Relaxed structures from a DFT study of the reaction O-TaCl4* + H → O-TaCl3* + HCl (ligand's removal by a hydrogen atom; following O-H* + TaCl5 → O-TaCl4* + HCl; the grafted Ta is bonded to one O and one OH of the surface) on α-cristobalite SiO2(101) with 4.9 single silanols per nm²

They can include metastable forms, forms that only their symmetry keeps from distorting, and reference structures, such as a clean host or a free molecule. Many lattices were held, and may come from another functional. Learned potentials proposed many of the starting structures, and made any amorphous part.

A slab (4 Cl, 15 H, 64 O, 32 Si and 1 Ta atoms), relaxed in r2SCAN+rVV10 with the first 40 atoms held:
116
Lattice="12.8567 0 0 -2.0524 12.6918 0 0 0 25" pbc="T T F"
H 7.08 2.814 6
H 3.353 5.987 6
H -0.375 9.16 6
H 8.755 12.333 6
H 1.73 0.184 6.474
H 10.859 3.357 6.474
H 7.132 6.53 6.474
H 3.405 9.703 6.474
O 5.86 1.102 7.332
O 2.133 4.275 7.332
O 11.262 7.448 7.332
O 7.535 10.621 7.332
Si 6.589 2.542 7.355
Si 2.862 5.715 7.355
Si -0.866 8.888 7.355
Si 8.264 12.061 7.355
Si 2.254 0.294 7.843
O 9.266 0.518 7.774
Si 11.383 3.467 7.843
O 5.539 3.691 7.774
Si 7.656 6.64 7.843
O 1.812 6.864 7.774
Si 3.929 9.813 7.843
O 10.942 10.037 7.774
O 0 2.816 7.898
O 9.129 5.989 7.898
O 5.402 9.162 7.898
O 1.675 12.335 7.898
Si 5.232 0.017 8.345
O 2.383 1.84 8.29
Si 1.505 3.19 8.345
O 11.512 5.013 8.29
Si 10.634 6.363 8.345
O 7.785 8.186 8.29
Si 6.907 9.536 8.345
O 4.058 11.358 8.29
O 7.806 2.577 8.414
O 4.078 5.75 8.414
O 0.351 8.923 8.414
O 9.48 12.096 8.414
Si 1.653 8.064 8.85
Si 9.104 1.716 8.862
O 10.407 2.672 8.868
Si 5.378 4.894 8.857
O 6.682 5.848 8.866
O 2.951 9.026 8.864
Si 10.784 11.238 8.856
O -0.776 12.199 8.863
O 5.214 0.682 9.818
O 1.492 3.848 9.814
O 10.632 6.994 9.831
O 6.963 10.209 9.803
O 1.484 7.465 10.339
O 8.9 1.14 10.365
O 5.185 4.35 10.369
O 10.635 10.65 10.356
O 5.463 8.533 11.148
Si 0.79 3.66 11.249
Si 6.249 9.947 11.212
Si 4.524 0.503 11.262
O -0.02 2.256 11.264
O 9.182 5.357 11.297
Si 9.957 6.782 11.279
O 1.607 11.825 11.26
O 5.199 11.141 11.503
O 3.579 1.756 11.619
O -0.196 4.901 11.561
O 8.942 8.005 11.588
Si 9.339 1.337 11.917
Si 5.635 4.593 11.91
Si 1.929 7.763 11.869
Si 11.051 10.92 11.903
O 2.027 9.356 12.107
O 10.82 0.765 12.187
O 7.09 3.967 12.189
O 3.405 7.193 12.186
O -1.706 12.5 12.2
O 9.417 2.901 12.302
O 5.772 6.164 12.267
Si 4.964 7.552 12.349
O -0.345 10.336 12.277
O 5.713 0.431 12.36
Si 12.367 1.176 12.392
O 1.956 3.708 12.364
Si 8.644 4.313 12.429
O 11.114 6.85 12.41
O 7.378 9.991 12.367
Si 1.217 10.718 12.377
Si -0.403 6.003 12.738
Si 8.708 9.137 12.729
Si 4.95 12.224 12.672
O 8.29 0.491 12.843
Si 3.279 2.873 12.765
O 0.862 7.01 12.82
O 9.967 10.146 12.824
O 4.554 3.864 12.866
O 5.279 8.34 13.748
O 1.682 11.33 13.82
O -0.229 1.812 13.864
O 8.888 4.978 13.893
H 4.927 10.383 14.006
O 4.548 11.288 14.01
H 6.18 8.241 14.099
O 8.326 8.438 14.149
H 0.69 1.803 14.175
O 2.846 2.204 14.174
H 9.794 4.938 14.231
O -0.731 5.282 14.158
H -0.222 4.506 14.415
H 8.784 7.631 14.408
H 3.525 1.737 14.692
Cl 2.594 8.935 15.261
Ta 2.689 11.248 15.446
Cl 5.297 0.865 15.46
Cl 0.933 11.509 16.846
Cl 4.361 10.922 17.035

A slab (4 Cl, 16 H, 64 O, 32 Si and 1 Ta atoms, net moment 1 μB), relaxed in r2SCAN+rVV10 with the first 40 atoms held:
117
Lattice="12.8567 0 0 -2.0524 12.6918 0 0 0 25" pbc="T T F"
H 7.08 2.814 6
H 3.353 5.987 6
H -0.375 9.16 6
H 8.755 12.333 6
H 1.73 0.184 6.474
H 10.859 3.357 6.474
H 7.132 6.53 6.474
H 3.405 9.703 6.474
O 5.86 1.102 7.332
O 2.133 4.275 7.332
O 11.262 7.448 7.332
O 7.535 10.621 7.332
Si 6.589 2.542 7.355
Si 2.862 5.715 7.355
Si -0.866 8.888 7.355
Si 8.264 12.061 7.355
Si 2.254 0.294 7.843
O 9.266 0.518 7.774
Si 11.383 3.467 7.843
O 5.539 3.691 7.774
Si 7.656 6.64 7.843
O 1.812 6.864 7.774
Si 3.929 9.813 7.843
O 10.942 10.037 7.774
O 0 2.816 7.898
O 9.129 5.989 7.898
O 5.402 9.162 7.898
O 1.675 12.335 7.898
Si 5.232 0.017 8.345
O 2.383 1.84 8.29
Si 1.505 3.19 8.345
O 11.512 5.013 8.29
Si 10.634 6.363 8.345
O 7.785 8.186 8.29
Si 6.907 9.536 8.345
O 4.058 11.358 8.29
O 7.806 2.577 8.414
O 4.078 5.75 8.414
O 0.351 8.923 8.414
O 9.48 12.096 8.414
Si 1.648 8.063 8.847
Si 9.104 1.717 8.861
O 10.407 2.672 8.867
Si 5.377 4.894 8.857
O 6.682 5.846 8.867
O 2.952 9.02 8.867
Si 10.786 11.239 8.856
O -0.775 12.201 8.862
O 5.223 0.672 9.823
O 1.513 3.856 9.808
O 10.619 6.996 9.831
O 6.981 10.179 9.819
O 1.432 7.457 10.326
O 8.905 1.142 10.364
O 5.169 4.346 10.364
O 10.658 10.661 10.36
O 0.015 2.223 11.218
Si 0.812 3.634 11.237
O 5.505 8.496 11.186
Si 6.299 9.907 11.245
Si 4.556 0.464 11.273
O 9.203 5.349 11.313
Si 9.968 6.781 11.293
O 1.684 11.758 11.271
O 5.247 11.108 11.525
O 3.583 1.688 11.647
O -0.195 4.851 11.561
O 8.954 7.996 11.629
Si 9.368 1.337 11.91
Si 5.641 4.561 11.902
Si 1.916 7.694 11.851
Si 11.087 10.925 11.905
O 7.101 3.927 12.132
O 3.393 7.081 12.073
O 2.05 9.279 12.143
O 10.852 0.759 12.157
O -1.658 12.504 12.219
O 9.443 2.897 12.306
O 5.769 6.124 12.297
Si 4.929 7.499 12.325
O -0.308 10.328 12.267
O 5.753 0.41 12.365
Si 12.397 1.173 12.368
O 1.977 3.668 12.353
Si 8.643 4.298 12.424
O 11.15 6.835 12.395
O 7.405 9.935 12.417
Si 1.261 10.659 12.381
Si -0.403 5.949 12.742
Si 4.999 12.213 12.67
O 8.331 0.485 12.843
Si 3.292 2.832 12.769
O 0.881 6.936 12.83
Si 8.773 9.127 12.791
O 10 10.176 12.824
O 4.576 3.81 12.862
O 5.162 8.313 13.725
O -0.215 1.862 13.823
O 1.742 11.263 13.831
O 8.789 4.946 13.904
O 4.604 11.299 14.027
O -0.734 5.207 14.149
H 5.066 10.437 14.06
H 0.694 1.827 14.16
O 2.852 2.188 14.19
H 9.684 5.085 14.242
H -0.392 4.316 14.287
O 8.687 8.481 14.265
H 8.109 7.724 14.402
H 4.543 8.135 14.449
H 3.524 1.725 14.716
Cl 2.59 8.861 15.305
Ta 2.746 11.225 15.448
Cl 5.306 0.831 15.51
H 0.093 8.552 16.625
Cl 0.998 11.43 16.861
Cl 4.44 10.835 16.995

A slab (4 Cl, 16 H, 64 O, 32 Si and 1 Ta atoms, net moment 1 μB), relaxed in r2SCAN+rVV10 with the first 40 atoms held:
117
Lattice="12.8567 0 0 -2.0524 12.6918 0 0 0 25" pbc="T T F"
H 7.08 2.814 6
H 3.353 5.987 6
H -0.375 9.16 6
H 8.755 12.333 6
H 1.73 0.184 6.474
H 10.859 3.357 6.474
H 7.132 6.53 6.474
H 3.405 9.703 6.474
O 5.86 1.102 7.332
O 2.133 4.275 7.332
O 11.262 7.448 7.332
O 7.535 10.621 7.332
Si 6.589 2.542 7.355
Si 2.862 5.715 7.355
Si -0.866 8.888 7.355
Si 8.264 12.061 7.355
Si 2.254 0.294 7.843
O 9.266 0.518 7.774
Si 11.383 3.467 7.843
O 5.539 3.691 7.774
Si 7.656 6.64 7.843
O 1.812 6.864 7.774
Si 3.929 9.813 7.843
O 10.942 10.037 7.774
O 0 2.816 7.898
O 9.129 5.989 7.898
O 5.402 9.162 7.898
O 1.675 12.335 7.898
Si 5.232 0.017 8.345
O 2.383 1.84 8.29
Si 1.505 3.19 8.345
O 11.512 5.013 8.29
Si 10.634 6.363 8.345
O 7.785 8.186 8.29
Si 6.907 9.536 8.345
O 4.058 11.358 8.29
O 7.806 2.577 8.414
O 4.078 5.75 8.414
O 0.351 8.923 8.414
O 9.48 12.096 8.414
Si 1.646 8.062 8.845
Si 9.105 1.717 8.86
O 10.408 2.672 8.868
Si 5.377 4.895 8.86
O 6.683 5.846 8.865
O 2.952 9.017 8.868
Si 10.786 11.239 8.854
O -0.775 12.201 8.863
O 5.222 0.657 9.831
O 1.517 3.856 9.808
O 10.624 6.998 9.829
O 6.988 10.174 9.821
O 1.402 7.447 10.315
O 8.91 1.144 10.365
O 5.174 4.372 10.378
O 10.649 10.66 10.357
O 0.03 2.207 11.207
Si 0.818 3.623 11.235
O 5.5 8.487 11.172
Si 6.301 9.892 11.242
Si 4.554 0.446 11.283
O 9.197 5.343 11.291
Si 9.967 6.772 11.285
O 1.674 11.746 11.285
O 5.255 11.1 11.525
O -0.204 4.828 11.56
O 8.954 7.987 11.625
O 3.595 1.682 11.657
Si 1.896 7.678 11.837
Si 9.375 1.344 11.909
Si 5.631 4.585 11.922
Si 11.08 10.916 11.901
O 3.375 7.056 12.021
O 2.038 9.259 12.128
O 10.858 0.771 12.164
O 7.094 3.956 12.156
O -1.658 12.493 12.224
O 9.433 2.903 12.308
O 5.749 6.146 12.343
Si 4.891 7.513 12.317
O -0.323 10.304 12.262
O 5.755 0.385 12.375
Si 12.409 1.169 12.367
O 1.977 3.656 12.355
Si 8.643 4.31 12.421
O 11.141 6.814 12.396
O 7.395 9.907 12.427
Si 1.247 10.637 12.39
Si -0.411 5.927 12.738
Si 5.017 12.211 12.661
O 8.342 0.485 12.841
Si 3.296 2.825 12.778
O 0.871 6.915 12.822
Si 8.772 9.11 12.791
O 9.983 10.177 12.82
O 4.569 3.816 12.869
O 5.03 8.384 13.696
O -0.191 1.863 13.818
O 1.727 11.214 13.84
O 8.828 4.977 13.889
H 5.03 10.346 13.941
O 4.661 11.258 14.021
H 0.726 1.844 14.136
O -0.745 5.185 14.145
O 2.858 2.178 14.196
H 9.733 5.07 14.217
H -0.396 4.296 14.282
O 8.703 8.455 14.262
H 8.237 7.62 14.374
H 4.353 8.224 14.384
H 3.538 1.716 14.722
Ta 2.924 11.171 15.335
Cl 2.505 8.73 15.379
Cl 5.245 0.839 15.586
H 0.867 9.771 16.816
Cl 0.894 11.077 16.895
Cl 4.371 10.794 17.126

A slab (3 Cl, 15 H, 64 O, 32 Si and 1 Ta atoms, net moment 1 μB), relaxed in r2SCAN+rVV10 with the first 40 atoms held:
115
Lattice="12.8567 0 0 -2.0524 12.6918 0 0 0 25" pbc="T T F"
H 7.08 2.814 6
H 3.353 5.987 6
H -0.375 9.16 6
H 8.755 12.333 6
H 1.73 0.184 6.474
H 10.859 3.357 6.474
H 7.132 6.53 6.474
H 3.405 9.703 6.474
O 5.86 1.102 7.332
O 2.133 4.275 7.332
O 11.262 7.448 7.332
O 7.535 10.621 7.332
Si 6.589 2.542 7.355
Si 2.862 5.715 7.355
Si -0.866 8.888 7.355
Si 8.264 12.061 7.355
Si 2.254 0.295 7.843
O 9.267 0.518 7.774
Si 11.383 3.467 7.843
O 5.539 3.691 7.774
Si 7.656 6.64 7.843
O 1.812 6.864 7.774
Si 3.929 9.813 7.843
O 10.941 10.037 7.774
O 0 2.816 7.898
O 9.129 5.989 7.898
O 5.402 9.162 7.898
O 1.675 12.335 7.898
Si 5.232 0.017 8.345
O 2.383 1.84 8.29
Si 1.505 3.19 8.345
O 11.512 5.013 8.29
Si 10.634 6.363 8.345
O 7.785 8.186 8.29
Si 6.907 9.536 8.345
O 4.058 11.358 8.29
O 7.806 2.577 8.414
O 4.078 5.75 8.414
O 0.351 8.923 8.414
O 9.481 12.096 8.414
Si 9.102 1.718 8.855
O 10.409 2.669 8.866
Si 5.381 4.893 8.851
O 6.681 5.851 8.863
Si 1.651 8.067 8.857
O 2.954 9.021 8.864
Si 10.78 11.238 8.854
O -0.774 12.195 8.866
O 5.281 0.694 9.789
O 10.662 7.008 9.821
O 6.883 10.195 9.825
O 1.526 3.774 9.858
O 5.203 4.315 10.347
O 8.884 1.143 10.353
O 1.463 7.512 10.363
O 10.583 10.665 10.352
Si 4.568 0.453 11.2
O 9.241 5.312 11.226
O 1.76 11.716 11.189
O 0.02 2.188 11.334
Si 0.873 3.566 11.318
Si 9.997 6.745 11.263
O 5.48 8.518 11.258
Si 6.253 9.939 11.288
O 3.548 1.668 11.471
O -0.087 4.821 11.638
O 8.959 7.935 11.6
O 5.221 11.123 11.701
Si 9.377 1.335 11.885
Si 5.686 4.53 11.88
Si 1.945 7.743 11.897
Si 11.07 10.853 11.887
O 10.832 0.673 12.092
O 7.161 3.926 12.124
O 3.407 7.111 12.135
O -0.297 10.276 12.096
O 5.747 0.546 12.299
O 9.526 2.895 12.27
O 5.781 6.093 12.258
O 2.072 9.312 12.262
Si 1.242 10.693 12.348
O -1.699 12.415 12.299
Si 12.361 1.09 12.406
Si 8.71 4.287 12.375
O 11.16 6.783 12.385
Si 4.955 7.475 12.395
O 7.45 9.963 12.374
O 2.019 3.523 12.475
Si 3.395 2.702 12.704
Si 8.745 9.067 12.743
Si 4.957 12.337 12.734
O 4.631 3.728 12.809
Si -0.362 5.954 12.767
O 10.04 10.037 12.83
O 8.324 0.568 12.856
O 0.888 6.973 12.852
O 8.941 4.987 13.827
O 1.503 11.437 13.758
O -0.281 1.775 13.871
O 5.166 8.143 13.858
O 3.335 1.754 14.045
H 9.838 4.933 14.187
O -0.727 5.253 14.19
H 6.062 8.128 14.22
O 8.374 8.365 14.162
O 4.386 11.775 14.175
H 8.76 7.503 14.358
H -0.233 4.47 14.454
H 12.644 1.189 14.632
H 4.732 10.991 14.626
H 2.639 1.879 14.71
Ta 2.304 12.415 15.196
Cl 5.691 1.428 16.032
Cl 2.361 0.244 16.332
Cl 3.016 10.645 16.508

A slab (3 Cl, 15 H, 64 O, 32 Si and 1 Ta atoms, net moment 1 μB), relaxed in r2SCAN+rVV10 with the first 40 atoms held:
115
Lattice="12.8567 0 0 -2.0524 12.6918 0 0 0 25" pbc="T T F"
H 7.08 2.814 6
H 3.353 5.987 6
H -0.375 9.16 6
H 8.755 12.333 6
H 1.73 0.184 6.474
H 10.859 3.357 6.474
H 7.132 6.53 6.474
H 3.405 9.703 6.474
O 5.86 1.102 7.332
O 2.133 4.275 7.332
O 11.262 7.448 7.332
O 7.535 10.621 7.332
Si 6.589 2.542 7.355
Si 2.862 5.715 7.355
Si -0.866 8.888 7.355
Si 8.264 12.061 7.355
Si 2.254 0.295 7.843
O 9.267 0.518 7.774
Si 11.383 3.467 7.843
O 5.539 3.691 7.774
Si 7.656 6.64 7.843
O 1.812 6.864 7.774
Si 3.929 9.813 7.843
O 10.941 10.037 7.774
O 0 2.816 7.898
O 9.129 5.989 7.898
O 5.402 9.162 7.898
O 1.675 12.335 7.898
Si 5.232 0.017 8.345
O 2.383 1.84 8.29
Si 1.505 3.19 8.345
O 11.512 5.013 8.29
Si 10.634 6.363 8.345
O 7.785 8.186 8.29
Si 6.907 9.536 8.345
O 4.058 11.358 8.29
O 7.806 2.577 8.414
O 4.078 5.75 8.414
O 0.351 8.923 8.414
O 9.481 12.096 8.414
Si 1.65 8.063 8.85
Si 9.105 1.719 8.856
O 10.408 2.673 8.866
Si 5.38 4.894 8.853
O 6.682 5.85 8.864
O 2.951 9.023 8.866
Si 10.782 11.238 8.856
O -0.774 12.195 8.865
O 5.22 0.669 9.822
O 1.517 3.827 9.824
O 10.653 7.007 9.823
O 6.936 10.193 9.817
O 1.456 7.457 10.333
O 8.903 1.146 10.357
O 5.198 4.335 10.358
O 10.606 10.661 10.356
O 9.215 5.334 11.242
O 5.454 8.526 11.192
Si 6.254 9.931 11.248
Si 4.541 0.463 11.267
O 0.049 2.178 11.254
Si 0.838 3.595 11.265
Si 9.984 6.761 11.266
O 1.687 11.746 11.268
O 3.562 1.689 11.627
O -0.178 4.81 11.582
O 8.956 7.965 11.594
O 5.225 11.136 11.582
Si 9.385 1.349 11.893
Si 5.676 4.57 11.89
Si 1.932 7.689 11.863
Si 11.061 10.872 11.899
O 10.855 0.737 12.128
O 7.138 3.945 12.145
O 3.409 7.092 12.115
O 2.051 9.268 12.178
O -0.325 10.263 12.177
O 9.493 2.91 12.282
O 5.806 6.138 12.259
O -1.678 12.44 12.268
O 5.735 0.457 12.367
Si 12.399 1.126 12.388
O 1.993 3.632 12.393
Si 8.688 4.306 12.39
O 11.145 6.8 12.393
Si 4.949 7.501 12.353
O 7.402 9.95 12.384
Si 1.229 10.64 12.364
Si -0.394 5.927 12.741
Si 8.726 9.086 12.745
Si 4.993 12.279 12.694
O 8.332 0.541 12.837
Si 3.338 2.821 12.778
O 4.608 3.82 12.841
O 0.883 6.92 12.823
O 9.995 10.087 12.828
O -0.247 1.807 13.85
O 8.924 4.998 13.844
O 5.16 8.241 13.79
O 1.611 11.238 13.825
O 4.578 11.494 14.106
O 3.025 2.143 14.212
H 9.823 4.937 14.2
O -0.743 5.207 14.157
H 6.032 8.144 14.2
O 8.368 8.374 14.162
H 0.585 1.627 14.307
H 4.943 10.605 14.269
H -0.309 4.371 14.362
H 8.772 7.521 14.359
H 3.729 2.05 14.87
Ta 2.637 11.814 15.298
Cl 5.68 1.204 15.731
Cl 3.56 10.072 16.484
Cl 0.817 12.284 16.651

A slab (3 Cl, 15 H, 64 O, 32 Si and 1 Ta atoms, net moment 1 μB), relaxed in r2SCAN+rVV10 with the first 40 atoms held:
115
Lattice="12.8567 0 0 -2.0524 12.6918 0 0 0 25" pbc="T T F"
H 7.08 2.814 6
H 3.353 5.987 6
H -0.375 9.16 6
H 8.755 12.333 6
H 1.73 0.184 6.474
H 10.859 3.357 6.474
H 7.132 6.53 6.474
H 3.405 9.703 6.474
O 5.86 1.102 7.332
O 2.133 4.275 7.332
O 11.262 7.448 7.332
O 7.535 10.621 7.332
Si 6.589 2.542 7.355
Si 2.862 5.715 7.355
Si -0.866 8.888 7.355
Si 8.264 12.061 7.355
Si 2.254 0.295 7.843
O 9.267 0.518 7.774
Si 11.383 3.467 7.843
O 5.539 3.691 7.774
Si 7.656 6.64 7.843
O 1.812 6.864 7.774
Si 3.929 9.813 7.843
O 10.941 10.037 7.774
O 0 2.816 7.898
O 9.129 5.989 7.898
O 5.402 9.162 7.898
O 1.675 12.335 7.898
Si 5.232 0.017 8.345
O 2.383 1.84 8.29
Si 1.505 3.19 8.345
O 11.512 5.013 8.29
Si 10.634 6.363 8.345
O 7.785 8.186 8.29
Si 6.907 9.536 8.345
O 4.058 11.358 8.29
O 7.806 2.577 8.414
O 4.078 5.75 8.414
O 0.351 8.923 8.414
O 9.481 12.096 8.414
Si 1.645 8.062 8.844
Si 9.106 1.719 8.857
O 10.409 2.673 8.867
Si 5.379 4.896 8.858
O 6.683 5.848 8.865
O 2.952 9.017 8.87
Si 10.783 11.238 8.854
O -0.773 12.197 8.865
O 5.23 0.667 9.825
O 1.531 3.829 9.823
O 10.651 7.006 9.823
O 6.961 10.16 9.83
O 1.395 7.449 10.316
O 8.909 1.153 10.362
O 5.185 4.369 10.375
O 10.619 10.661 10.352
O 0.071 2.154 11.23
O 9.234 5.314 11.241
O 5.495 8.484 11.222
O 1.744 11.689 11.249
Si 4.573 0.421 11.275
Si 0.854 3.572 11.261
Si 9.994 6.748 11.271
Si 6.308 9.885 11.274
O -0.172 4.773 11.59
O 8.965 7.941 11.618
O 5.274 11.094 11.586
O 3.576 1.621 11.669
Si 1.91 7.636 11.834
Si 9.398 1.345 11.899
Si 5.661 4.564 11.915
Si 11.084 10.87 11.893
O 3.386 7 11.991
O 10.872 0.741 12.125
O 7.133 3.951 12.132
O 2.065 9.206 12.184
O -0.298 10.255 12.154
O 9.482 2.902 12.31
Si 4.888 7.479 12.337
Si 1.261 10.593 12.342
O -1.65 12.437 12.266
O 5.769 0.403 12.37
Si 12.42 1.118 12.378
O 2.01 3.594 12.387
Si 8.682 4.304 12.392
O 5.757 6.118 12.368
O 11.165 6.777 12.385
O 7.437 9.894 12.425
Si -0.394 5.888 12.749
Si 5.036 12.237 12.693
O 8.36 0.516 12.842
Si 3.342 2.774 12.797
O 0.895 6.871 12.829
Si 8.786 9.056 12.792
O 10.021 10.1 12.823
O 4.619 3.762 12.853
O 4.981 8.35 13.714
O -0.223 1.814 13.834
O 8.878 5.016 13.843
O 1.656 11.193 13.804
O 4.646 11.414 14.097
O 2.994 2.135 14.241
H 9.775 5.015 14.207
O -0.749 5.165 14.16
O 8.653 8.365 14.241
H 4.991 10.502 14.165
H 0.626 1.66 14.27
H -0.377 4.29 14.326
H 8.507 7.413 14.284
H 4.61 8.034 14.545
H 3.705 1.94 14.87
Ta 2.722 11.656 15.277
Cl 5.692 1.087 15.676
Cl 3.614 9.823 16.386
Cl 0.964 12.051 16.731

A slab (3 Cl, 15 H, 64 O, 32 Si and 1 Ta atoms, net moment 1 μB), relaxed in r2SCAN+rVV10 with the first 40 atoms held:
115
Lattice="12.8567 0 0 -2.0524 12.6918 0 0 0 25" pbc="T T F"
H 7.08 2.814 6
H 3.353 5.987 6
H -0.375 9.16 6
H 8.755 12.333 6
H 1.73 0.184 6.474
H 10.859 3.357 6.474
H 7.132 6.53 6.474
H 3.405 9.703 6.474
O 5.86 1.102 7.332
O 2.133 4.275 7.332
O 11.262 7.448 7.332
O 7.535 10.621 7.332
Si 6.589 2.542 7.355
Si 2.862 5.715 7.355
Si -0.866 8.888 7.355
Si 8.264 12.061 7.355
Si 2.254 0.294 7.843
O 9.266 0.518 7.774
Si 11.383 3.467 7.843
O 5.539 3.691 7.774
Si 7.656 6.64 7.843
O 1.812 6.864 7.774
Si 3.929 9.813 7.843
O 10.942 10.037 7.774
O 0 2.816 7.898
O 9.129 5.989 7.898
O 5.402 9.162 7.898
O 1.675 12.335 7.898
Si 5.232 0.017 8.345
O 2.383 1.84 8.29
Si 1.505 3.19 8.345
O 11.512 5.013 8.29
Si 10.634 6.363 8.345
O 7.785 8.186 8.29
Si 6.907 9.536 8.345
O 4.058 11.358 8.29
O 7.806 2.577 8.414
O 4.078 5.75 8.414
O 0.351 8.923 8.414
O 9.48 12.096 8.414
Si 1.645 8.062 8.845
Si 9.106 1.719 8.858
O 10.41 2.672 8.868
Si 5.378 4.896 8.858
O 6.683 5.848 8.867
O 2.952 9.017 8.87
Si 10.783 11.238 8.854
O -0.772 12.196 8.865
O 5.232 0.667 9.825
O 1.53 3.83 9.822
O 10.648 7.006 9.823
O 6.962 10.16 9.831
O 1.395 7.453 10.318
O 8.913 1.152 10.365
O 5.182 4.368 10.376
O 10.616 10.662 10.353
O 0.074 2.155 11.231
O 9.232 5.315 11.245
O 5.496 8.484 11.225
O 1.741 11.688 11.245
Si 4.573 0.419 11.274
Si 0.854 3.574 11.26
Si 9.993 6.749 11.272
Si 6.308 9.885 11.274
O -0.173 4.774 11.592
O 8.963 7.942 11.621
O 5.274 11.094 11.585
O 3.577 1.619 11.67
Si 1.909 7.64 11.836
Si 9.399 1.345 11.902
Si 5.659 4.561 11.915
Si 11.081 10.872 11.893
O 3.385 7.005 11.992
O 10.874 0.744 12.134
O 7.132 3.948 12.13
O 2.062 9.21 12.189
O -0.303 10.254 12.155
O 9.48 2.902 12.313
Si 4.889 7.478 12.339
Si 1.256 10.596 12.341
O -1.648 12.438 12.265
O 5.768 0.396 12.37
Si 12.424 1.12 12.381
O 2.013 3.599 12.383
Si 8.68 4.304 12.394
O 5.754 6.115 12.368
O 11.165 6.779 12.384
O 7.435 9.895 12.427
Si -0.395 5.89 12.749
Si 5.037 12.234 12.695
O 8.36 0.515 12.843
Si 3.34 2.774 12.796
O 0.894 6.872 12.83
Si 8.784 9.058 12.794
O 10.018 10.104 12.825
O 4.62 3.758 12.856
O 4.986 8.345 13.718
O -0.213 1.812 13.838
O 8.869 5.013 13.846
O 1.646 11.206 13.8
O 4.648 11.404 14.095
O 2.978 2.137 14.239
H 9.767 5.022 14.208
O -0.755 5.167 14.159
O 8.654 8.37 14.245
H 4.991 10.491 14.157
H 0.651 1.679 14.254
H -0.379 4.295 14.332
H 8.496 7.42 14.288
H 4.619 8.024 14.549
H 3.683 1.924 14.868
Ta 2.718 11.653 15.272
Cl 5.689 1.085 15.652
Cl 3.592 9.816 16.39
Cl 0.957 12.059 16.719
